Relaxed surfaces of CaThSc2Si2 (P4/nmm)

Miller indices refer to the conventional cell with roughly a = 4.2 Å, c = 15.6 Å. A slab's termination, or an adsorbate's site, needn't be the most stable one. Unless it was free, the lattice is the bulk crystal's, which may come from another functional.

A (001) slab (2 Ca, 4 Sc, 4 Si and 2 Th atoms), relaxed in PBEsol:
12
Lattice="4.2347 0 0 0 4.2347 0 0 0 28.9969" pbc="T T F"
Ca 1.059 1.059 7.852
Si 3.176 3.176 8.693
Sc 3.176 1.059 10.524
Sc 1.059 3.176 10.524
Si 3.176 3.176 12.51
Th 1.059 1.059 13.354
Th 3.176 3.176 15.642
Si 1.059 1.059 16.487
Sc 3.176 1.059 18.473
Sc 1.059 3.176 18.473
Si 1.059 1.059 20.304
Ca 3.176 3.176 21.145

A (112) slab (8 Ca, 16 Sc, 16 Si and 8 Th atoms), relaxed in PBEsol:
48
Lattice="5.9888 0 0 0 16.7546 0 0 0 25.4518" pbc="T T F"
Si 0 3.715 7.922
Si 0 12.302 7.943
Ca 2.994 4.613 8.067
Th 2.994 13.054 8.335
Sc 1.531 10.08 8.459
Sc 4.458 10.08 8.459
Sc 1.457 1.564 8.611
Sc 4.531 1.564 8.611
Ca 0 6.668 8.857
Si 2.994 7.684 9.003
Th 0 15.1 9.163
Si 2.994 15.965 9.3
Si 2.994 2.728 10.597
Si 2.994 11.186 10.597
Ca 0 3.541 10.967
Th 0 11.985 10.957
Sc 1.504 8.765 11.172
Sc 4.485 8.765 11.172
Sc 1.5 0.489 11.431
Sc 4.489 0.489 11.431
Ca 2.994 5.704 11.649
Th 2.994 14.12 11.799
Si 0 6.534 11.943
Si 0 14.91 12.135
Si 0 10.036 13.317
Si 0 1.658 13.509
Th 2.994 10.826 13.652
Ca 2.994 2.488 13.803
Sc 1.5 7.703 14.021
Sc 4.489 7.703 14.021
Sc 1.504 16.182 14.28
Sc 4.485 16.182 14.28
Ca 0 4.651 14.485
Th 0 12.962 14.494
Si 2.994 5.464 14.855
Si 2.994 13.76 14.854
Si 2.994 8.982 16.152
Th 0 9.846 16.288
Si 2.994 0.508 16.448
Ca 0 1.524 16.594
Sc 1.457 6.628 16.841
Sc 4.531 6.628 16.841
Sc 1.531 14.867 16.993
Sc 4.458 14.867 16.993
Th 2.994 11.892 17.117
Ca 2.994 3.579 17.385
Si 0 4.477 17.53
Si 0 12.645 17.508

A (100) slab (6 Ca, 12 Sc, 12 Si and 6 Th atoms), relaxed in PBEsol:
36
Lattice="4.2347 0 0 0 15.6477 0 0 0 26.2068" pbc="T T F"
Sc 3.176 3.985 7.652
Sc 3.176 12.011 7.721
Ca 1.059 8.816 7.832
Si 1.059 5.784 7.962
Th 1.059 14.746 8.001
Si 1.059 2.083 8.085
Si 3.176 9.912 9.62
Sc 1.059 11.767 9.8
Si 3.176 13.718 9.869
Th 3.176 1.203 10.018
Sc 1.059 4.05 9.977
Ca 3.176 6.65 9.951
Ca 1.059 8.952 11.921
Sc 3.176 11.683 11.896
Th 1.059 14.51 12.002
Si 1.059 2.034 12.146
Sc 3.176 3.991 12.206
Si 1.059 5.825 12.194
Si 3.176 9.823 14.013
Sc 1.059 11.657 14.001
Si 3.176 13.613 14.061
Th 3.176 1.137 14.205
Sc 1.059 3.965 14.311
Ca 3.176 6.696 14.286
Sc 3.176 11.598 16.23
Th 1.059 14.445 16.188
Si 1.059 1.93 16.338
Ca 1.059 8.998 16.256
Sc 3.176 3.881 16.407
Si 1.059 5.736 16.587
Si 3.176 13.564 18.122
Th 3.176 0.902 18.206
Si 3.176 9.864 18.245
Ca 3.176 6.832 18.375
Sc 1.059 3.636 18.485
Sc 1.059 11.662 18.555

A (110) slab (8 Ca, 16 Sc, 16 Si and 8 Th atoms), relaxed in PBEsol:
48
Lattice="5.9888 0 0 0 15.6477 0 0 0 27.5976" pbc="T T F"
Sc 1.036 3.831 8.073
Sc 4.03 11.817 8.073
Si 0.089 5.895 9.313
Ca 3.021 6.694 9.317
Ca 0.026 8.954 9.317
Si 3.084 9.753 9.313
Si 0.034 1.854 9.442
Si 3.028 13.794 9.442
Th 3.017 1.154 9.487
Th 0.023 14.494 9.487
Sc 4.485 3.955 10.418
Sc 1.49 11.692 10.418
Sc 1.47 3.932 10.988
Sc 4.465 11.716 10.988
Si 3.061 5.789 12.246
Si 0.067 9.859 12.246
Si 3.037 2 12.298
Ca 0.055 6.696 12.299
Ca 3.05 8.951 12.299
Si 0.043 13.648 12.298
Th 0.033 1.141 12.356
Th 3.027 14.506 12.356
Sc 4.613 3.973 13.577
Sc 1.618 11.675 13.577
Sc 1.618 3.973 14.021
Sc 4.613 11.675 14.021
Th 3.027 1.141 15.242
Th 0.033 14.506 15.242
Si 0.043 2 15.299
Ca 3.05 6.696 15.298
Ca 0.055 8.951 15.298
Si 3.037 13.648 15.299
Si 0.067 5.789 15.352
Si 3.061 9.859 15.352
Sc 4.465 3.932 16.61
Sc 1.47 11.716 16.61
Sc 1.49 3.955 17.18
Sc 4.485 11.692 17.18
Th 0.023 1.154 18.11
Th 3.017 14.494 18.11
Si 3.028 1.854 18.155
Si 0.034 13.794 18.155
Si 3.084 5.895 18.285
Ca 0.026 6.694 18.28
Ca 3.021 8.954 18.28
Si 0.089 9.753 18.285
Sc 4.03 3.831 19.524
Sc 1.036 11.817 19.524

A (101) slab (6 Ca, 12 Sc, 12 Si and 6 Th atoms), relaxed in PBEsol:
36
Lattice="4.2347 0 0 0 16.2106 0 0 0 27.9131" pbc="T T F"
Sc 1.059 10.537 7.968
Ca 1.059 5.206 8.769
Th 3.176 13.148 8.831
Si 1.059 8.157 9.401
Si 3.176 16.095 9.529
Sc 1.059 1.711 9.559
Sc 3.176 9.837 9.911
Si 3.176 3.635 10.113
Si 1.059 11.758 10.437
Th 1.059 14.778 11.222
Ca 3.176 6.722 11.254
Sc 3.176 1.36 11.823
Sc 1.059 9.295 11.935
Ca 1.059 3.947 12.514
Th 3.176 12.033 12.664
Si 3.176 15.122 13.447
Si 1.059 6.975 13.553
Sc 1.059 0.795 13.931
Sc 3.176 8.779 13.982
Si 3.176 2.598 14.36
Si 1.059 10.662 14.466
Th 1.059 13.751 15.249
Ca 3.176 5.626 15.399
Sc 3.176 0.278 15.979
Sc 1.059 8.214 16.091
Ca 1.059 2.851 16.659
Th 3.176 11.006 16.691
Si 3.176 14.026 17.476
Si 1.059 5.939 17.8
Sc 1.059 15.946 18.003
Sc 3.176 7.862 18.354
Si 1.059 9.688 18.385
Si 3.176 1.416 18.512
Ca 3.176 4.367 19.144
Th 1.059 12.636 19.082
Sc 3.176 15.247 19.945

A (223) slab (16 Ca, 32 Sc, 32 Si and 16 Th atoms), relaxed in PBEsol with the first 36 atoms held:
96
Lattice="5.9888 0 0 2.9944 32.5592 0 0 0 27.5186" pbc="T T F"
Sc 1.497 1.337 11.62
Sc 4.492 1.337 11.62
Th 2.994 28.566 11.648
Si 5.989 7.394 11.801
Si 5.989 19.382 12.127
Sc 4.492 25.439 12.308
Sc 7.486 25.439 12.308
Th 5.989 30.769 12.281
Ca 2.994 20.23 12.371
Si 2.994 31.58 12.513
Si 5.989 11.063 12.854
Ca 5.989 22.413 12.997
Th 2.994 11.873 13.087
Sc 4.492 17.203 13.059
Sc 7.486 17.203 13.059
Si 2.994 23.26 13.24
Si 5.989 2.69 13.566
Sc 1.497 8.746 13.747
Sc 4.492 8.746 13.747
Th 5.989 14.077 13.72
Ca 2.994 3.537 13.81
Si 2.994 14.887 13.952
Si 2.994 26.929 14.294
Ca 5.989 5.72 14.436
Sc 1.497 0.511 14.499
Sc 4.492 0.511 14.499
Th 5.989 27.74 14.526
Si 2.994 6.567 14.679
Si 2.994 18.556 15.005
Ca 5.989 19.404 15.249
Sc 4.492 24.613 15.186
Sc 7.486 24.613 15.186
Th 2.994 29.943 15.159
Si 5.989 30.754 15.391
Si 2.994 10.237 15.733
Ca 2.994 21.586 15.875
Si 5.989 4.214 7.881
Ca 2.994 5.172 8.012
Ca 5.989 7.287 8.634
Si 2.994 28.589 8.637
Sc 1.454 2.146 8.74
Sc 4.534 2.146 8.74
Si 2.994 8.034 9.006
Th 5.989 29.375 8.969
Si 2.994 20.143 9.348
Ca 5.989 21.061 9.446
Sc 4.528 26.43 9.416
Sc 7.45 26.43 9.416
Th 2.994 31.51 9.556
Si 5.989 32.391 9.622
Si 2.994 11.953 10.131
Ca 2.994 23.155 10.144
Sc 4.459 18.059 10.195
Sc 7.518 18.059 10.195
Si 5.989 24.137 10.23
Th 5.989 12.664 10.396
Si 2.994 3.462 10.628
Sc 1.545 9.575 10.708
Sc 4.444 9.575 10.708
Ca 5.989 4.362 10.914
Th 2.994 14.836 10.999
Si 5.989 15.715 11.051
Si 5.989 27.754 11.426
Ca 2.994 6.526 11.556
Th 5.989 11.048 15.907
Sc 4.496 16.398 15.981
Sc 7.481 16.398 15.981
Si 5.989 22.455 16.184
Th 2.994 13.243 16.54
Si 2.994 1.811 16.579
Sc 1.497 7.942 16.627
Sc 4.492 7.942 16.627
Ca 5.989 2.761 16.676
Si 5.989 14.065 16.806
Si 5.989 26.1 17.187
Ca 2.994 4.912 17.339
Th 2.994 26.987 17.253
Sc 4.527 32.072 17.395
Sc 7.45 32.072 17.395
Si 5.989 5.78 17.744
Th 5.989 29.124 17.838
Si 5.989 17.69 18.045
Ca 2.994 18.683 18.121
Sc 4.452 23.783 18.066
Sc 7.525 23.783 18.066
Si 2.994 29.91 18.169
Si 5.989 9.482 18.552
Th 2.994 10.294 18.714
Sc 1.457 15.381 18.829
Sc 4.532 15.381 18.829
Ca 5.989 20.773 18.816
Si 2.994 21.689 18.911
Th 5.989 12.445 19.248
Sc 1.452 7.379 19.5
Sc 4.537 7.379 19.5
Si 2.994 13.228 19.565

A (111) slab (16 Ca, 32 Sc, 32 Si and 16 Th atoms), relaxed in PBEsol with the first 36 atoms held:
96
Lattice="11.9776 0 0 2.9944 15.9317 0 0 0 27.3842" pbc="T T F"
Ca 2.994 7.393 11.711
Ca 8.983 7.393 11.711
Si 5.989 8.259 11.876
Si 11.978 8.259 11.876
Sc 1.497 2.21 12.243
Sc 4.492 2.21 12.243
Sc 7.486 2.21 12.243
Sc 10.48 2.21 12.243
Si 5.989 12.008 12.594
Si 11.978 12.008 12.594
Th 2.994 12.836 12.752
Th 8.983 12.836 12.752
Th 5.989 15.088 13.183
Th 11.978 15.088 13.183
Si 2.994 15.916 13.342
Si 8.983 15.916 13.342
Sc 4.492 9.782 13.692
Sc 7.486 9.782 13.692
Sc 10.48 9.782 13.692
Sc 13.475 9.782 13.692
Si 5.989 3.733 14.059
Si 11.978 3.733 14.059
Ca 2.994 4.599 14.225
Ca 8.983 4.599 14.225
Ca 5.989 6.83 14.652
Ca 11.978 6.83 14.652
Si 2.994 7.696 14.817
Si 8.983 7.696 14.817
Sc 1.497 1.648 15.184
Sc 4.492 1.648 15.184
Sc 7.486 1.648 15.184
Sc 10.48 1.648 15.184
Si 2.994 11.445 15.535
Si 8.983 11.445 15.535
Th 5.989 12.273 15.693
Th 11.978 12.273 15.693
Sc 3.814 10.949 7.994
Sc 9.803 10.949 7.994
Si 5.999 4.791 8.268
Si 11.988 4.791 8.268
Ca 3.009 5.693 8.314
Ca 8.998 5.693 8.314
Ca 5.996 7.904 8.788
Ca 11.985 7.904 8.788
Si 3.027 8.697 8.95
Si 9.016 8.697 8.95
Sc 1.464 2.775 9.298
Sc 4.54 2.778 9.298
Sc 7.453 2.775 9.298
Sc 10.529 2.778 9.298
Si 2.978 12.646 9.772
Si 8.967 12.646 9.772
Th 5.963 13.363 9.969
Th 11.952 13.363 9.969
Si 2.994 0.539 10.375
Si 8.983 0.539 10.375
Th 3 15.621 10.401
Th 8.989 15.621 10.401
Sc 7.49 10.391 10.557
Sc 13.479 10.391 10.557
Sc 4.483 10.347 10.804
Sc 10.472 10.347 10.804
Si 2.997 4.257 11.063
Si 8.986 4.257 11.063
Ca 5.992 5.155 11.289
Ca 11.981 5.155 11.289
Th 3 14.522 16.059
Th 8.988 14.522 16.059
Si 5.993 15.345 16.255
Si 11.982 15.345 16.255
Sc 7.476 9.232 16.596
Sc 13.465 9.232 16.596
Sc 4.504 9.202 16.832
Sc 10.493 9.202 16.832
Si 2.999 3.114 17.144
Si 8.988 3.114 17.144
Ca 5.999 4.055 17.13
Ca 11.988 4.055 17.13
Ca 3.004 6.28 17.628
Ca 8.993 6.28 17.628
Si 6.021 7.038 17.703
Si 12.01 7.038 17.703
Sc 1.533 0.899 18.143
Sc 4.456 0.898 18.142
Sc 7.522 0.899 18.143
Sc 10.445 0.898 18.142
Si 5.987 11.02 18.378
Si 11.976 11.02 18.378
Th 2.987 11.741 18.469
Th 8.976 11.741 18.469
Th 5.995 13.977 18.866
Th 11.984 13.977 18.866
Si 2.989 14.721 19.07
Si 8.978 14.721 19.07
Sc 6.766 8.785 19.436
Sc 12.755 8.785 19.436

A (113) slab (8 Ca, 16 Sc, 16 Si and 8 Th atoms), relaxed in PBEsol:
48
Lattice="5.9888 0 0 2.9944 18.043 0 0 0 25.3917" pbc="T T F"
Ca 5.989 5.725 7.939
Si 5.989 11.3 7.941
Sc 1.52 9.018 8.067
Sc 4.469 9.018 8.067
Si 2.995 6.657 8.216
Th 2.995 11.964 8.466
Si 2.994 1.14 9.189
Ca 5.989 1.933 9.585
Sc 4.537 16.959 9.626
Sc 7.44 16.959 9.626
Th 5.989 13.788 9.689
Si 2.994 14.585 9.986
Ca 2.994 4.067 10.287
Si 2.995 9.737 10.373
Sc 1.512 7.225 10.503
Sc 4.478 7.225 10.503
Si 5.989 4.834 10.815
Th 5.989 10.441 10.861
Si 2.994 17.821 11.776
Th 2.994 12.366 12.103
Ca 2.994 0.574 12.205
Sc 4.486 15.527 12.315
Sc 7.491 15.527 12.315
Si 5.988 13.097 12.58
Si 5.989 8.08 12.812
Sc 1.503 5.65 13.077
Sc 4.486 5.65 13.077
Ca 5.989 2.56 13.187
Th 2.995 8.811 13.288
Si 2.994 3.357 13.615
Th 5.989 10.736 14.531
Si 5.989 16.344 14.577
Sc 4.477 13.953 14.888
Sc 7.5 13.952 14.888
Si 2.994 11.44 15.019
Ca 2.994 17.111 15.104
Si 2.994 6.592 15.405
Th 5.989 7.39 15.703
Ca 2.995 1.201 15.806
Sc 1.451 4.218 15.766
Sc 4.538 4.218 15.766
Si 5.989 1.995 16.202
Th 2.994 9.213 16.926
Si 2.994 14.52 17.176
Sc 4.469 12.16 17.325
Sc 7.509 12.16 17.325
Si 5.989 9.878 17.451
Ca 5.989 15.453 17.452
